Relaxed point defects in Ta3Ge (P42/n)

Each is one defect in a periodic cell, named by the atoms that it adds and removes. Nearby atoms may have rearranged, and its site needn't be the most stable one. Unless it was free, the lattice is the bulk crystal's, which may come from another functional.

Te in place of one Ge atom (Ge15Ta48Te), relaxed in r2SCAN:
64
Lattice="0 0 10.4971 0 -10.2545 -5.2486 10.2545 0 5.2486" pbc="T T T"
Ta 2.837 -9.256 -2.776
Te 0.494 -7.938 -2.473
Ta 5.514 -9.623 -1.228
Ge 2.858 -9.78 -0.158
Ge 2.285 -5.589 -0.168
Ta 1.06 -7.847 0.234
Ta 4.103 -7.507 0.152
Ta 1.693 -1.559 1.145
Ta 0.392 -4.49 1.245
Ta 3.439 -3.573 1.15
Ta 9.612 -9.925 1.36
Ta 8.631 -6.781 1.447
Ta 5.759 -5.508 1.389
Ta 6.676 -8.568 1.482
Ta 2.736 -9.21 2.477
Ta 2.385 -6.168 2.474
Ge 5.599 -2.854 2.452
Ge 0.448 -7.985 2.796
Ge 4.658 -7.397 2.799
Ta 7.859 -4.089 2.781
Ta 1.554 -3.429 3.774
Ta 3.585 -1.693 3.78
Ta 4.501 -4.742 3.86
Ta 0.65 -0.413 3.867
Ta 5.516 -9.621 4.015
Ta 9.87 -5.68 4.034
Ta 8.51 -8.731 4.131
Ta 6.817 -6.676 4.114
Ge 2.862 -9.788 5.075
Ge 2.275 -5.593 5.071
Ta 6.16 -2.744 5.091
Ta 9.219 -2.384 5.095
Ta 1.051 -7.875 5.315
Ta 4.092 -7.509 5.403
Ge 7.97 -4.643 5.43
Ge 7.387 -0.485 5.426
Ta 3.442 -3.575 6.39
Ta 1.692 -1.55 6.398
Ta 0.387 -4.497 6.49
Ta 4.746 -0.632 6.492
Ta 9.622 -9.878 6.634
Ta 5.768 -5.509 6.64
Ta 6.687 -8.576 6.728
Ta 8.699 -6.805 6.73
Ta 2.494 -6.087 7.709
Ge 5.605 -2.852 7.695
Ge 9.78 -2.281 7.701
Ge 4.689 -7.403 8.048
Ta 7.869 -4.09 8.028
Ta 7.514 -1.039 8.031
Ta 1.562 -3.427 9.019
Ta 3.58 -1.688 9.01
Ta 4.514 -4.731 9.116
Ta 0.638 -0.39 9.104
Ta 9.863 -5.753 9.264
Ta 8.554 -8.719 9.354
Ta 6.831 -6.673 9.359
Ta 6.153 -2.742 10.342
Ta 9.234 -2.378 10.347
Ge 7.974 -4.625 10.662
Ge 7.392 -0.493 10.682
Ta 4.751 -0.639 11.727
Ge 9.782 -2.278 12.953
Ta 7.514 -1.041 13.282
